Relaxed structures: Im-3m Mo(110) on Pca21 ZrO2(100)

11 cells of Mo(110) on 3 of ZrO2(100), with [1-13] along [001]; the film is strained by +2.9% and −2.6% in the plane and −0.1% along its normal. The learned potential PET-MAD placed the film on the substrate, for up to three pairs of terminations. DFT then relaxed up to 6 Å on each side of the interface, with the rest of the substrate held and the rest of the film rigid, and the same atoms of each slab alone.

The interface (Mo66O84Zr42), relaxed in r2SCAN+rVV10:
192
Lattice="0 5.0854 0 -15.1924 0 0 0 0 44.8" pbc="T T F"
O -15.166 3.837 7.119
O -10.102 3.837 7.119
O -5.038 3.837 7.119
O -12.683 1.144 7.302
O -7.619 1.144 7.302
O -2.555 1.144 7.302
Zr -13.976 2.555 8.069
Zr -8.912 2.555 8.069
Zr -3.848 2.555 8.069
Zr -11.362 5.036 8.225
Zr -6.298 5.036 8.225
Zr -1.234 5.036 8.225
O -12.453 3.485 8.924
O -7.389 3.485 8.924
O -2.325 3.485 8.924
O -15.096 1.267 9.18
O -10.031 1.267 9.18
O -4.967 1.267 9.18
O -15.081 3.8 9.717
O -10.017 3.8 9.717
O -4.953 3.8 9.717
O -12.427 0.863 10.047
O -7.363 0.863 10.047
O -2.299 0.863 10.047
Zr -11.341 2.543 10.666
Zr -6.277 2.543 10.666
Zr -1.213 2.543 10.666
Zr -14.003 5.065 10.953
Zr -8.939 5.065 10.953
Zr -3.875 5.065 10.953
O -12.987 3.311 11.549
O -7.923 3.311 11.549
O -2.859 3.311 11.549
O -10.306 1.264 11.967
O -5.242 1.264 11.967
O -0.178 1.264 11.967
O -10.313 3.803 12.289
O -5.248 3.803 12.289
O -0.184 3.803 12.289
O -13.018 0.709 12.76
O -7.954 0.709 12.76
O -2.889 0.709 12.76
Zr -14.013 2.551 13.296
Zr -8.949 2.551 13.296
Zr -3.885 2.551 13.296
Zr -11.308 0.008 13.62
Zr -6.244 0.008 13.62
Zr -1.179 0.008 13.62
O -12.303 3.252 14.156
O -7.239 3.252 14.156
O -2.175 3.252 14.156
O -14.998 1.272 14.684
O -9.934 1.272 14.684
O -4.869 1.272 14.684
O -14.998 3.814 14.868
O -9.934 3.814 14.868
O -4.869 3.814 14.868
O -12.303 0.709 15.395
O -7.239 0.709 15.395
O -2.175 0.709 15.395
Zr -11.308 2.551 15.932
Zr -6.244 2.551 15.932
Zr -1.179 2.551 15.932
Zr -14.013 0.008 16.256
Zr -8.949 0.008 16.256
Zr -3.885 0.008 16.256
O -13.018 3.252 16.792
O -7.954 3.252 16.792
O -2.889 3.252 16.792
O -10.323 1.272 17.32
O -5.259 1.272 17.32
O -0.195 1.272 17.32
O -10.323 3.814 17.504
O -5.259 3.814 17.504
O -0.195 3.814 17.504
O -13.018 0.709 18.031
O -7.954 0.709 18.031
O -2.889 0.709 18.031
Zr -14.013 2.551 18.567
Zr -8.949 2.551 18.567
Zr -3.885 2.551 18.567
Zr -11.308 0.008 18.892
Zr -6.244 0.008 18.892
Zr -1.179 0.008 18.892
O -12.303 3.252 19.428
O -7.239 3.252 19.428
O -2.175 3.252 19.428
O -15.007 1.257 19.919
O -9.918 1.266 19.944
O -4.867 1.265 19.93
O -14.972 3.791 20.122
O -9.95 3.816 20.205
O -4.881 3.809 20.175
O -12.326 0.783 20.608
O -7.233 0.716 20.678
O -2.188 0.716 20.675
Zr -11.252 2.51 21.238
Zr -6.268 2.545 21.238
Zr -1.19 2.553 21.172
Zr -3.9 0.008 21.517
Zr -13.996 5.081 21.466
Zr -8.91 5.066 21.591
O -7.912 3.294 22.094
O -2.832 3.31 22.056
O -12.768 3.483 22.294
O -0.192 1.233 22.485
O -10.312 1.214 22.569
O -5.182 1.313 22.554
O -0.126 3.789 22.693
O -5.189 3.836 22.881
O -10.226 3.767 22.954
O -12.967 0.896 23.116
O -7.859 0.848 23.301
O -2.924 0.682 23.396
Zr -14.072 2.43 23.76
Zr -3.774 2.571 23.868
Zr -8.983 2.43 23.986
Zr -1.204 5.035 24.039
Zr -6.193 0.074 24.126
Zr -11.576 4.889 24.054
O -1.92 3.161 24.521
O -7.441 3.612 24.637
O -13.6 3.988 24.975
O -15.16 1.289 25.119
O -10.127 0.928 25.214
O -5.072 1.597 25.255
Mo -11.611 1.963 26.594
Mo -2.093 3.103 26.564
Mo -7.542 3.818 26.637
Mo -3.458 0.725 26.733
Mo -14.397 2.578 26.732
Mo -4.742 3.393 26.705
Mo -10.319 4.303 26.735
Mo -0.767 0.327 26.844
Mo -12.981 4.835 26.756
Mo -6.281 1.058 26.876
Mo -8.871 1.501 26.853
Mo -11.014 0.674 28.92
Mo -13.746 1.164 28.887
Mo -1.344 1.655 28.901
Mo -4.079 2.063 28.902
Mo -9.62 2.96 28.918
Mo -12.384 3.455 28.889
Mo -15.158 3.94 28.885
Mo -2.744 4.381 28.907
Mo -5.507 4.814 28.929
Mo -8.267 0.164 28.989
Mo -6.851 2.513 28.958
Mo -0.649 0.223 31.12
Mo -3.405 0.676 31.12
Mo -6.168 1.129 31.14
Mo -8.931 1.588 31.142
Mo -11.696 2.057 31.125
Mo -14.456 2.532 31.124
Mo -2.03 3 31.124
Mo -4.787 3.438 31.149
Mo -10.338 4.364 31.146
Mo -13.082 4.831 31.121
Mo -7.555 3.895 31.157
Mo -8.246 0.209 33.35
Mo -11.008 0.671 33.35
Mo -13.77 1.133 33.35
Mo -1.34 1.595 33.35
Mo -4.103 2.058 33.35
Mo -6.865 2.52 33.35
Mo -9.627 2.982 33.35
Mo -12.389 3.445 33.35
Mo -15.152 3.907 33.35
Mo -2.721 4.369 33.35
Mo -5.484 4.832 33.35
Mo -0.646 0.207 35.576
Mo -3.408 0.669 35.576
Mo -6.171 1.131 35.576
Mo -8.933 1.594 35.576
Mo -11.695 2.056 35.576
Mo -14.457 2.518 35.576
Mo -2.027 2.981 35.576
Mo -4.789 3.443 35.576
Mo -7.552 3.905 35.576
Mo -10.314 4.367 35.576
Mo -13.076 4.83 35.576
Mo -8.242 0.209 37.681
Mo -11.004 0.672 37.681
Mo -13.766 1.134 37.681
Mo -1.336 1.596 37.681
Mo -4.098 2.059 37.681
Mo -6.861 2.521 37.681
Mo -9.623 2.983 37.681
Mo -12.385 3.446 37.681
Mo -15.148 3.908 37.681
Mo -2.717 4.37 37.681
Mo -5.48 4.833 37.681

The strained slab of Im-3m Mo(110) alone (Mo66), relaxed in r2SCAN+rVV10:
66
Lattice="0 5.0854 0 -15.1924 0 0 0 0 24" pbc="T T F"
Mo -0.631 0.221 6.549
Mo -3.393 0.684 6.549
Mo -6.155 1.146 6.549
Mo -8.917 1.608 6.549
Mo -11.68 2.071 6.549
Mo -14.442 2.533 6.549
Mo -2.012 2.995 6.549
Mo -4.774 3.458 6.549
Mo -7.536 3.92 6.549
Mo -10.298 4.382 6.549
Mo -13.061 4.844 6.549
Mo -8.227 0.222 8.648
Mo -10.989 0.684 8.648
Mo -13.752 1.146 8.648
Mo -1.321 1.609 8.648
Mo -4.084 2.071 8.648
Mo -6.846 2.533 8.648
Mo -9.608 2.996 8.648
Mo -12.37 3.458 8.648
Mo -15.133 3.92 8.648
Mo -2.703 4.383 8.648
Mo -5.465 4.845 8.648
Mo -0.631 0.222 10.881
Mo -3.394 0.684 10.881
Mo -6.156 1.147 10.881
Mo -8.918 1.609 10.881
Mo -11.68 2.071 10.881
Mo -14.443 2.533 10.881
Mo -2.012 2.996 10.881
Mo -4.775 3.458 10.881
Mo -7.537 3.92 10.881
Mo -10.299 4.383 10.881
Mo -13.062 4.845 10.881
Mo -8.229 0.222 13.102
Mo -10.991 0.684 13.102
Mo -13.753 1.147 13.102
Mo -1.323 1.609 13.102
Mo -4.085 2.071 13.102
Mo -6.848 2.534 13.102
Mo -9.61 2.996 13.102
Mo -12.372 3.458 13.102
Mo -15.134 3.921 13.102
Mo -2.704 4.383 13.102
Mo -5.466 4.845 13.102
Mo -0.629 0.22 15.328
Mo -3.391 0.682 15.328
Mo -6.153 1.145 15.328
Mo -8.916 1.607 15.328
Mo -11.678 2.069 15.328
Mo -14.44 2.532 15.328
Mo -2.01 2.994 15.328
Mo -4.772 3.456 15.328
Mo -7.535 3.919 15.328
Mo -10.297 4.381 15.328
Mo -13.059 4.843 15.328
Mo -8.225 0.223 17.433
Mo -10.987 0.685 17.433
Mo -13.749 1.148 17.433
Mo -1.319 1.61 17.433
Mo -4.081 2.072 17.433
Mo -6.843 2.534 17.433
Mo -9.606 2.997 17.433
Mo -12.368 3.459 17.433
Mo -15.13 3.921 17.433
Mo -2.7 4.384 17.433
Mo -5.462 4.846 17.433
